Relaxed structures: P63mc BeO(10-10) on Pnma YAlO3(110)

4 cells of BeO(10-10) on 1 of YAlO3(110), with [1-210] along [001]; the film is strained by +3.9% and −3.9% in the plane and +0.4% along its normal. The learned potential PET-MAD placed the film on the substrate, for up to three pairs of terminations. DFT then relaxed up to 6 Å on each side of the interface, with the rest of the substrate held and the rest of the film rigid, and the same atoms of each slab alone.

The interface (18 Al, 56 Be, 110 O and 18 Y atoms), relaxed in r2SCAN+rVV10:
202
Lattice="5.168 0 0 0 9.0734 0 0 0 50.4" pbc="T T F"
O 2.146 6.541 7.413
Y 0.045 6.351 7.623
O 4.309 8.33 7.629
O 4.183 4.306 7.651
Al 2.788 7.779 8.506
Al 0.048 3.441 8.728
O 1.379 2.341 8.971
Y 0.005 0.426 9.295
Y 2.775 4.698 9.533
O 0.608 4.949 9.499
O 2.961 0.229 9.615
O 3.736 6.667 9.608
O 1.109 7.567 9.574
O 4.057 2.684 9.858
Al 2.515 1.803 10.536
Al 0.07 6.343 10.66
O 1.034 0.924 11.309
O 2.125 3.394 11.479
Y 2.522 8.016 11.485
O 4.142 5.136 11.675
O 1.532 6.013 11.754
O 4.735 7.771 11.795
Y 5.091 3.11 11.944
O 3.626 1.167 12.05
Al 2.582 4.793 12.708
Al 5.161 0.245 12.759
O 1.518 8.413 13.464
Y 0.061 6.433 13.614
O 0.429 1.8 13.748
O 3.65 3.608 13.836
O 1.066 4.398 13.841
O 3.013 6.207 13.929
Y 2.645 1.573 14.063
O 4.102 8.667 14.213
Al 0 3.227 14.915
Al 2.584 7.763 14.915
O 1.066 6.86 15.617
Y 2.523 4.88 15.767
O 2.155 0.247 15.901
O 4.102 2.055 15.989
O 1.518 2.846 15.994
O 4.739 4.654 16.081
Y 5.107 0.02 16.215
O 3.65 7.114 16.365
Al 2.584 1.674 17.067
Al 0 6.211 17.067
O 1.518 5.307 17.769
Y 0.061 3.328 17.92
O 3.65 0.502 18.141
O 1.066 1.293 18.146
O 0.429 7.768 18.053
O 3.013 3.101 18.234
Y 2.645 7.541 18.368
O 4.102 5.562 18.518
Al 0 0.121 19.22
Al 2.584 4.658 19.22
O 1.066 3.755 19.922
Y 2.523 1.775 20.072
O 2.155 6.215 20.206
O 4.102 8.023 20.294
O 1.518 8.814 20.299
O 4.739 1.548 20.386
Y 5.107 5.989 20.52
O 3.65 4.009 20.67
Al 0.017 3.108 21.409
Al 2.586 7.633 21.387
O 1.542 2.165 22.054
Y 0.061 0.269 22.197
O 0.468 4.693 22.32
O 3.635 6.454 22.416
O 1.04 7.29 22.514
Y 2.664 4.396 22.646
O 3.02 9.052 22.585
O 4.15 2.434 22.886
Al 5.126 6.038 23.505
Al 2.613 1.55 23.571
O 1.081 0.594 24.272
O 2.064 3.058 24.436
Y 2.424 7.778 24.403
O 4.084 4.84 24.481
O 1.561 5.745 24.676
O 4.564 7.389 24.735
O 3.714 0.85 25.073
Y 5.002 2.839 25.21
Al 5.112 8.933 25.437
Al 2.469 4.361 25.572
Y 5.122 5.948 26.535
O 1.093 4.05 26.635
O 0.988 8.154 26.587
O 3.73 3.934 26.696
O 1.111 1.303 28.188
Be 1.131 8.783 28.164
O 3.721 1.273 28.255
Be 1.144 4.178 28.291
Be 3.696 4.162 28.277
O 3.742 5.913 28.279
O 1.113 5.867 28.369
Be 3.708 8.881 28.6
Be 2.4 1.882 28.897
Be 5.019 1.882 28.94
O 2.418 3.591 29.028
O 5.004 3.596 29.026
Be 2.431 6.463 29.025
O 2.409 8.143 29.002
O 5.006 8.142 29.038
Be 5.003 6.469 29.158
O 2.414 1.323 30.563
O 5.007 1.328 30.575
Be 2.421 4.163 30.586
Be 5.003 4.15 30.589
O 2.428 5.874 30.586
O 4.999 5.864 30.629
Be 2.396 8.734 30.607
Be 5.023 8.74 30.62
Be 1.131 1.899 31.356
Be 3.707 1.895 31.352
O 1.13 3.6 31.38
O 3.71 3.596 31.38
Be 1.139 6.428 31.388
Be 3.703 6.438 31.392
O 1.128 8.132 31.387
O 3.708 8.145 31.374
O 1.127 1.33 32.915
O 3.711 1.33 32.915
Be 1.128 4.173 32.927
Be 3.712 4.173 32.927
O 1.127 5.866 32.915
O 3.711 5.866 32.915
Be 1.128 8.71 32.927
Be 3.712 8.71 32.927
Be 2.419 1.905 33.711
Be 5.003 1.905 33.711
O 2.42 3.599 33.724
O 5.004 3.599 33.724
Be 2.419 6.442 33.711
Be 5.003 6.442 33.711
O 2.42 8.136 33.724
O 5.004 8.136 33.724
O 2.419 1.33 35.252
O 5.003 1.33 35.252
Be 2.42 4.173 35.265
Be 5.004 4.173 35.265
O 2.419 5.866 35.252
O 5.003 5.866 35.252
Be 2.42 8.71 35.265
Be 5.004 8.71 35.265
Be 1.127 1.905 36.049
Be 3.711 1.905 36.049
Be 1.127 6.442 36.049
Be 3.711 6.442 36.049
O 1.128 3.599 36.062
O 3.712 3.599 36.062
O 1.128 8.136 36.062
O 3.712 8.136 36.062
O 1.127 1.33 37.59
O 3.711 1.33 37.59
Be 1.128 4.173 37.602
Be 3.712 4.173 37.602
O 1.127 5.866 37.59
O 3.711 5.866 37.59
Be 1.128 8.71 37.602
Be 3.712 8.71 37.602
Be 2.419 1.905 38.386
Be 5.003 1.905 38.386
O 2.42 3.599 38.399
O 5.004 3.599 38.399
Be 2.419 6.442 38.386
Be 5.003 6.442 38.386
O 2.42 8.136 38.399
O 5.004 8.136 38.399
O 2.419 1.33 39.931
O 5.003 1.33 39.931
Be 2.418 4.161 39.946
Be 5.003 4.161 39.946
O 2.419 5.867 39.931
O 5.003 5.867 39.931
Be 2.418 8.698 39.946
Be 5.003 8.698 39.946
Be 1.127 1.925 40.676
Be 3.712 1.925 40.676
O 1.126 3.594 40.718
O 3.71 3.594 40.718
Be 1.127 6.462 40.676
Be 3.712 6.462 40.676
O 1.126 8.131 40.718
O 3.71 8.131 40.718
O 1.126 1.333 42.304
O 3.71 1.333 42.304
O 1.126 5.87 42.304
O 3.71 5.87 42.304
Be 1.125 4.162 42.368
Be 3.709 4.162 42.368
Be 1.125 8.699 42.368
Be 3.709 8.699 42.368
Be 2.418 2.076 42.785
Be 5.002 2.076 42.785
Be 2.418 6.612 42.785
Be 5.002 6.612 42.785
O 2.417 3.564 43.015
O 5.002 3.564 43.015
O 2.417 8.101 43.015
O 5.002 8.101 43.015

The strained slab of P63mc BeO(10-10) alone (56 Be and 56 O atoms), relaxed in r2SCAN+rVV10:
112
Lattice="5.168 0 0 0 9.0734 0 0 0 28" pbc="T T F"
O 1.133 1.292 6.631
O 3.717 1.292 6.631
O 1.133 5.829 6.631
O 3.717 5.829 6.631
Be 1.133 4.342 6.849
Be 3.717 4.342 6.849
Be 1.133 8.878 6.849
Be 3.717 8.878 6.849
Be 2.425 1.893 7.27
Be 5.009 1.893 7.27
O 2.425 3.603 7.338
O 5.009 3.603 7.338
Be 2.425 6.429 7.27
Be 5.009 6.429 7.27
O 2.425 8.14 7.338
O 5.009 8.14 7.338
O 2.425 1.324 8.934
O 5.009 1.325 8.934
O 2.426 5.861 8.934
O 5.009 5.862 8.934
Be 2.426 4.191 8.969
Be 5.01 4.192 8.969
Be 2.426 8.728 8.969
Be 5.01 8.728 8.969
Be 1.133 1.888 9.703
Be 3.717 1.888 9.704
O 1.133 3.599 9.72
O 3.718 3.6 9.72
Be 1.134 6.425 9.703
Be 3.717 6.425 9.704
O 1.133 8.136 9.72
O 3.718 8.136 9.72
O 1.133 1.329 11.258
O 3.718 1.329 11.258
Be 1.134 4.173 11.27
Be 3.718 4.173 11.27
O 1.133 5.866 11.258
O 3.718 5.866 11.258
Be 1.134 8.709 11.27
Be 3.718 8.709 11.27
Be 2.426 1.905 12.054
Be 5.01 1.905 12.054
O 2.426 3.599 12.067
O 5.01 3.599 12.067
Be 2.426 6.442 12.054
Be 5.01 6.442 12.054
O 2.426 8.136 12.067
O 5.01 8.136 12.067
O 2.426 1.329 13.595
O 5.01 1.329 13.595
Be 2.426 4.173 13.608
Be 5.01 4.173 13.608
O 2.426 5.866 13.595
O 5.01 5.866 13.595
Be 2.426 8.709 13.608
Be 5.01 8.709 13.608
Be 1.134 1.905 14.392
Be 3.718 1.905 14.392
O 1.134 3.599 14.405
O 3.718 3.599 14.405
Be 1.134 6.442 14.392
Be 3.718 6.442 14.392
O 1.134 8.136 14.405
O 3.718 8.136 14.405
O 1.133 1.329 15.933
O 3.718 1.329 15.933
Be 1.134 4.173 15.945
Be 3.718 4.173 15.945
O 1.133 5.866 15.933
O 3.718 5.866 15.933
Be 1.134 8.709 15.945
Be 3.718 8.709 15.945
Be 2.426 1.905 16.729
Be 5.01 1.905 16.729
O 2.426 3.599 16.742
O 5.01 3.599 16.742
Be 2.426 6.442 16.729
Be 5.01 6.442 16.729
O 2.426 8.136 16.742
O 5.01 8.136 16.742
O 2.426 1.329 18.274
O 5.01 1.329 18.274
Be 2.425 4.161 18.288
Be 5.009 4.161 18.288
O 2.426 5.866 18.274
O 5.01 5.866 18.274
Be 2.425 8.697 18.288
Be 5.009 8.697 18.288
Be 1.134 1.925 19.019
Be 3.718 1.925 19.019
Be 1.134 6.462 19.019
Be 3.718 6.462 19.019
O 1.132 3.594 19.061
O 3.716 3.594 19.061
O 1.132 8.13 19.061
O 3.716 8.13 19.061
O 1.132 1.333 20.647
O 3.716 1.333 20.647
O 1.132 5.869 20.647
O 3.716 5.869 20.647
Be 1.132 4.162 20.711
Be 3.716 4.162 20.711
Be 1.132 8.699 20.711
Be 3.716 8.699 20.711
Be 2.424 2.075 21.128
Be 5.008 2.075 21.128
Be 2.424 6.612 21.128
Be 5.008 6.612 21.128
O 2.424 3.564 21.358
O 5.008 3.564 21.358
O 2.424 8.1 21.358
O 5.008 8.1 21.358

The interface (18 Al, 56 Be, 110 O and 18 Y atoms), relaxed in r2SCAN+rVV10:
202
Lattice="5.168 0 0 0 9.0734 0 0 0 50.4" pbc="T T F"
O 2.383 8.734 7.226
Y 2.731 1.771 7.44
O 4.943 1.735 7.615
O 3.487 3.882 7.848
Al 5.025 3.294 8.631
Al 2.568 7.864 8.676
O 1.556 2.393 9.24
Y 0.11 0.488 9.447
O 0.455 4.808 9.439
O 3.579 6.697 9.522
O 1.068 7.543 9.577
O 3.066 0.243 9.696
Y 2.64 4.615 9.729
O 4.135 2.613 10.079
Al 5.162 6.291 10.501
Al 2.603 1.785 10.747
O 1.098 0.877 11.398
Y 2.532 7.928 11.57
O 2.157 3.34 11.668
O 4.089 5.165 11.69
O 1.492 5.938 11.723
O 4.741 7.755 11.795
Y 5.124 3.164 11.998
O 3.651 1.126 12.156
Al 5.166 0.235 12.814
Al 2.584 4.784 12.779
O 1.518 8.413 13.514
Y 0.061 6.433 13.665
O 0.429 1.8 13.799
O 3.65 3.608 13.886
O 1.066 4.398 13.891
O 3.013 6.207 13.979
Y 2.645 1.573 14.113
O 4.102 8.667 14.263
Al 0 3.227 14.965
Al 2.584 7.763 14.965
O 1.066 6.86 15.667
Y 2.523 4.88 15.817
O 2.155 0.247 15.951
O 4.102 2.055 16.039
O 1.518 2.846 16.044
O 4.739 4.654 16.131
Y 5.107 0.02 16.265
O 3.65 7.114 16.415
Al 2.584 1.674 17.117
Al 0 6.211 17.117
O 1.518 5.307 17.819
Y 0.061 3.328 17.97
O 0.429 7.768 18.104
O 3.65 0.502 18.191
O 1.066 1.293 18.196
O 3.013 3.101 18.284
Y 2.645 7.541 18.418
O 4.102 5.562 18.568
Al 0 0.121 19.27
Al 2.584 4.658 19.27
O 1.066 3.755 19.972
Y 2.523 1.775 20.122
O 2.155 6.215 20.256
O 4.102 8.023 20.344
O 1.518 8.814 20.349
O 4.739 1.548 20.436
Y 5.107 5.989 20.57
O 3.65 4.009 20.721
Al 5.167 3.106 21.417
Al 2.592 7.643 21.447
O 1.504 2.221 22.107
Y 0.043 0.173 22.246
O 3.015 0.004 22.548
O 0.425 4.656 22.451
O 3.684 6.503 22.485
O 1.099 7.241 22.553
Y 2.632 4.51 22.66
O 4.062 2.456 22.828
Al 2.579 1.548 23.494
Al 0.001 6.167 23.72
O 1.1 0.649 24.159
Y 2.506 7.802 24.522
O 2.15 3.129 24.57
O 4.07 4.97 24.571
Y 5.078 2.987 24.724
O 1.562 5.716 24.757
O 4.703 7.635 24.762
O 3.599 0.857 24.981
Al 0.087 0.12 25.571
Al 2.672 4.613 25.571
O 0.31 1.768 26.372
O 1.463 8.443 26.582
Y 2.439 1.591 26.759
O 3.321 3.635 26.835
Be 1.284 8.438 28.314
Be 3.756 3.98 28.375
O 3.787 0.915 28.51
O 1.249 5.444 28.456
O 3.822 5.537 28.475
O 1.298 0.964 28.62
Be 1.211 3.97 28.778
Be 3.828 8.458 28.774
Be 2.538 6.074 29.137
Be 5.117 6.081 29.102
O 5.154 7.792 29.142
Be 5.126 1.569 29.171
O 5.064 3.247 29.174
O 2.524 7.774 29.196
O 2.506 3.221 29.262
Be 2.524 1.529 29.405
O 5.106 0.974 30.788
Be 2.533 3.835 30.823
Be 5.079 3.832 30.796
O 2.527 5.501 30.788
O 5.115 5.5 30.775
Be 2.513 8.327 30.809
Be 5.146 8.356 30.785
O 2.54 0.949 30.87
Be 1.221 1.54 31.591
Be 3.838 1.535 31.602
O 1.222 3.238 31.58
O 3.814 3.234 31.593
Be 1.233 6.054 31.558
Be 3.826 6.065 31.55
O 1.236 7.767 31.583
O 3.833 7.776 31.56
O 1.236 0.967 33.119
O 3.821 0.967 33.119
Be 1.237 3.81 33.132
Be 3.821 3.81 33.132
O 1.236 5.504 33.119
O 3.821 5.504 33.119
Be 1.237 8.347 33.132
Be 3.821 8.347 33.132
Be 2.529 1.543 33.915
Be 5.113 1.543 33.915
O 2.529 3.236 33.928
O 5.113 3.236 33.928
Be 2.529 6.079 33.915
Be 5.113 6.079 33.915
O 2.529 7.773 33.928
O 5.113 7.773 33.928
O 2.529 0.967 35.457
O 5.112 0.967 35.457
Be 2.529 3.81 35.469
Be 5.113 3.81 35.469
O 2.529 5.504 35.457
O 5.112 5.504 35.457
Be 2.529 8.347 35.469
Be 5.113 8.347 35.469
Be 1.237 1.543 36.253
Be 3.821 1.543 36.253
O 1.237 3.236 36.266
O 3.821 3.236 36.266
Be 1.237 6.079 36.253
Be 3.821 6.079 36.253
O 1.237 7.773 36.266
O 3.821 7.773 36.266
O 1.236 0.967 37.794
O 3.821 0.967 37.794
Be 1.237 3.81 37.807
Be 3.821 3.81 37.807
O 1.236 5.504 37.794
O 3.821 5.504 37.794
Be 1.237 8.347 37.807
Be 3.821 8.347 37.807
Be 2.529 1.543 38.591
Be 5.113 1.543 38.591
O 2.529 3.236 38.604
O 5.113 3.236 38.604
Be 2.529 6.079 38.591
Be 5.113 6.079 38.591
O 2.529 7.773 38.604
O 5.113 7.773 38.604
O 2.529 0.967 40.135
O 5.113 0.967 40.135
Be 2.528 3.798 40.15
Be 5.112 3.798 40.15
O 2.529 5.504 40.135
O 5.113 5.504 40.135
Be 2.528 8.335 40.15
Be 5.112 8.335 40.15
Be 1.237 1.563 40.881
Be 3.821 1.563 40.881
O 1.235 3.231 40.922
O 3.819 3.231 40.922
Be 1.237 6.1 40.881
Be 3.821 6.1 40.881
O 1.235 7.768 40.922
O 3.819 7.768 40.922
O 1.235 0.97 42.508
O 3.819 0.97 42.508
O 1.235 5.507 42.508
O 3.819 5.507 42.508
Be 1.235 3.8 42.572
Be 3.819 3.8 42.572
Be 1.235 8.336 42.572
Be 3.819 8.336 42.572
Be 2.527 1.713 42.989
Be 5.111 1.713 42.989
Be 2.527 6.25 42.989
Be 5.111 6.25 42.989
O 2.527 3.201 43.22
O 5.111 3.201 43.22
O 2.527 7.738 43.22
O 5.111 7.738 43.22
